Relaxed structures: I4/mmm In(001) on Cmcm ZrSi2(010)

5 cells of In(001) on 4 of ZrSi2(010), with [2-10] along [001]; the film is strained by −0.4% and −0.9% in the plane and +1.8% along its normal. The learned potential PET-MAD placed the film on the substrate, for up to three pairs of terminations. DFT then relaxed up to 6 Å on each side of the interface, with the rest of the substrate held and the rest of the film rigid, and the same atoms of each slab alone.

The interface (In25Si32Zr16), relaxed in r2SCAN+rVV10:
73
Lattice="7.3272 0 0 0 7.3641 0 0 0 38.4" pbc="T T F"
Si 2.749 0.001 6.975
Si 6.413 0.001 6.975
Si 0.911 1.836 6.974
Si 4.575 1.836 6.974
Si 2.749 3.683 6.975
Si 6.413 3.683 6.975
Si 0.911 5.518 6.974
Si 4.575 5.518 6.974
Zr 2.746 1.838 9.148
Zr 6.41 1.838 9.148
Zr 2.746 5.52 9.148
Zr 6.41 5.52 9.148
Si 0.915 3.68 9.89
Si 4.578 3.68 9.89
Si 0.915 7.362 9.89
Si 4.578 7.362 9.89
Si 2.748 0 11.449
Si 6.411 0 11.449
Si 2.748 3.682 11.449
Si 6.411 3.682 11.449
Zr 0.916 1.841 12.243
Zr 4.58 1.841 12.243
Zr 0.916 5.523 12.243
Zr 4.58 5.523 12.243
Si 0.916 0 14.38
Si 4.58 0 14.38
Si 2.748 1.841 14.382
Si 6.411 1.841 14.382
Si 0.916 3.682 14.38
Si 4.58 3.682 14.38
Si 2.748 5.523 14.382
Si 6.411 5.523 14.382
Zr 2.747 0.003 16.517
Zr 2.748 3.68 16.517
Zr 6.413 3.688 16.523
Zr 6.409 7.359 16.523
Si 0.901 1.841 17.328
Si 4.594 1.844 17.327
Si 0.942 5.521 17.405
Si 4.553 5.522 17.405
Si 2.748 1.844 18.846
Si 6.41 1.842 18.947
Si 6.411 5.522 18.929
Si 2.747 5.521 19.035
Zr 0.939 0.021 19.529
Zr 4.572 0.034 19.529
Zr 0.92 3.646 19.541
Zr 4.557 3.662 19.545
In 2.75 1.82 21.552
In 6.658 0.374 22.016
In 6.173 3.343 22.041
In 1.235 5.301 21.997
In 4.252 5.779 22.005
In 3.492 3.911 24.277
In 2.073 7.028 24.345
In 4.922 1.09 24.409
In 0.657 2.532 24.371
In 6.434 5.508 24.491
In 7.179 0.359 26.939
In 2.782 1.832 26.939
In 5.713 3.305 26.939
In 1.317 4.778 26.939
In 4.248 6.251 26.939
In 4.981 1.089 29.304
In 0.585 2.561 29.304
In 3.515 4.034 29.304
In 6.446 5.507 29.304
In 2.05 6.98 29.304
In 7.18 0.357 31.686
In 2.783 1.83 31.686
In 5.714 3.303 31.686
In 1.318 4.776 31.686
In 4.249 6.249 31.686

The strained slab of I4/mmm In(001) alone (In25), relaxed in r2SCAN+rVV10:
25
Lattice="7.3272 0 0 0 7.3641 0 0 0 23.04" pbc="T T F"
In 7.171 0.351 6.409
In 2.775 1.823 6.409
In 5.706 3.296 6.409
In 1.309 4.769 6.409
In 4.24 6.242 6.409
In 4.973 1.087 8.911
In 0.577 2.559 8.911
In 3.508 4.032 8.911
In 6.439 5.505 8.911
In 2.042 6.978 8.911
In 7.172 0.351 11.52
In 2.775 1.824 11.52
In 5.706 3.297 11.52
In 1.31 4.769 11.52
In 4.241 6.242 11.52
In 4.974 1.08 13.885
In 0.578 2.553 13.885
In 3.509 4.026 13.885
In 6.439 5.499 13.885
In 2.043 6.972 13.885
In 7.173 0.349 16.267
In 2.776 1.822 16.267
In 5.707 3.295 16.267
In 1.311 4.767 16.267
In 4.242 6.24 16.267

The interface (In25Si32Zr16), relaxed in r2SCAN+rVV10:
73
Lattice="7.3272 0 0 0 7.3641 0 0 0 38.4" pbc="T T F"
Si 2.745 1.839 6.889
Si 6.409 1.839 6.889
Si 2.745 5.521 6.889
Si 6.409 5.521 6.889
Zr 0.913 3.681 7.478
Zr 4.577 3.681 7.478
Zr 0.913 7.363 7.478
Zr 4.577 7.363 7.478
Si 2.746 0.001 9.595
Si 6.41 0.001 9.595
Si 0.916 1.842 9.592
Si 4.579 1.842 9.592
Si 2.746 3.683 9.595
Si 6.41 3.683 9.595
Si 0.916 5.524 9.592
Si 4.579 5.524 9.592
Zr 2.748 1.841 11.742
Zr 6.411 1.841 11.742
Zr 2.748 5.523 11.742
Zr 6.411 5.523 11.742
Si 0.916 0 12.537
Si 4.58 0 12.537
Si 0.916 3.682 12.537
Si 4.58 3.682 12.537
Si 2.748 0 14.079
Si 6.411 0 14.079
Si 2.748 3.682 14.079
Si 6.411 3.682 14.079
Zr 0.916 1.841 14.873
Zr 4.58 1.841 14.873
Zr 0.916 5.523 14.873
Zr 4.58 5.523 14.873
Si 0.908 0.005 17.031
Si 2.753 1.849 17.04
Si 0.912 3.683 17.042
Si 4.587 3.682 17.043
Si 2.744 5.515 17.039
Si 4.591 7.359 17.031
Si 6.411 1.847 17.051
Si 6.413 5.516 17.05
Zr 2.75 0 19.141
Zr 6.414 3.682 19.144
Zr 2.751 3.683 19.192
Zr 6.413 7.363 19.191
Si 0.959 1.81 20.003
Si 4.55 1.803 20.007
Si 0.95 5.563 20.01
Si 4.542 5.551 20.005
In 6.386 1.506 22.016
In 1.246 3.652 22.027
In 4.251 3.708 22.031
In 6.439 5.864 22.026
In 2.734 0.014 22.143
In 0.509 0.693 24.63
In 3.363 2.23 24.62
In 2.014 5.197 24.615
In 4.888 6.697 24.606
In 6.359 3.689 24.778
In 5.594 1.462 27.333
In 1.197 2.935 27.333
In 4.128 4.407 27.333
In 7.059 5.88 27.333
In 2.663 7.353 27.333
In 0.465 0.718 29.698
In 3.396 2.191 29.698
In 6.327 3.664 29.698
In 1.931 5.137 29.698
In 4.862 6.609 29.698
In 5.595 1.46 32.08
In 1.198 2.933 32.08
In 4.129 4.405 32.08
In 7.06 5.878 32.08
In 2.664 7.351 32.08

The interface (In25Si32Zr16), relaxed in r2SCAN+rVV10:
73
Lattice="7.3272 0 0 0 7.3641 0 0 0 38.4" pbc="T T F"
Zr 2.744 3.681 7.035
Zr 6.407 3.681 7.035
Zr 2.744 7.363 7.035
Zr 6.407 7.363 7.035
Si 0.914 1.838 7.373
Si 4.578 1.838 7.373
Si 0.914 5.52 7.373
Si 4.578 5.52 7.373
Si 2.747 1.84 9.06
Si 6.41 1.84 9.06
Si 2.747 5.522 9.06
Si 6.41 5.522 9.06
Zr 0.915 3.68 9.967
Zr 4.578 3.68 9.967
Zr 0.915 7.362 9.967
Zr 4.578 7.362 9.967
Si 2.748 0 12.081
Si 6.411 0 12.081
Si 0.916 1.841 12.079
Si 4.58 1.841 12.079
Si 2.748 3.682 12.081
Si 6.411 3.682 12.081
Si 0.916 5.523 12.079
Si 4.58 5.523 12.079
Zr 2.748 1.841 14.217
Zr 6.411 1.841 14.217
Zr 2.748 5.523 14.217
Zr 6.411 5.523 14.217
Si 0.916 0 15.012
Si 4.58 0 15.012
Si 0.916 3.682 15.012
Si 4.58 3.682 15.012
Si 6.413 0.001 16.55
Si 6.414 3.679 16.548
Si 2.747 7.362 16.549
Si 2.746 3.682 16.553
Zr 0.915 1.839 17.341
Zr 4.572 1.847 17.333
Zr 0.922 5.516 17.339
Zr 4.584 5.521 17.33
Si 6.395 1.813 19.52
Si 0.927 3.68 19.481
Si 4.55 3.686 19.469
Si 6.405 5.528 19.512
Si 2.754 1.88 19.613
Si 2.749 5.496 19.632
Si 0.868 7.36 19.623
Si 4.593 7.351 19.569
In 6.399 3.585 21.761
In 3.284 1.998 22.331
In 2.03 4.985 22.305
In 4.989 6.624 22.253
In 0.577 0.437 22.408
In 4.432 4.269 24.361
In 5.649 1.327 24.672
In 1.296 2.599 24.831
In 0.011 5.542 24.81
In 2.852 7.124 24.962
In 0.512 0.746 27.538
In 3.443 2.219 27.538
In 6.374 3.692 27.538
In 1.978 5.165 27.538
In 4.908 6.637 27.538
In 2.711 0.003 29.903
In 5.642 1.475 29.903
In 1.245 2.948 29.903
In 4.176 4.421 29.903
In 7.107 5.894 29.903
In 0.513 0.744 32.285
In 3.444 2.217 32.285
In 6.375 3.69 32.285
In 1.979 5.163 32.285
In 4.909 6.635 32.285
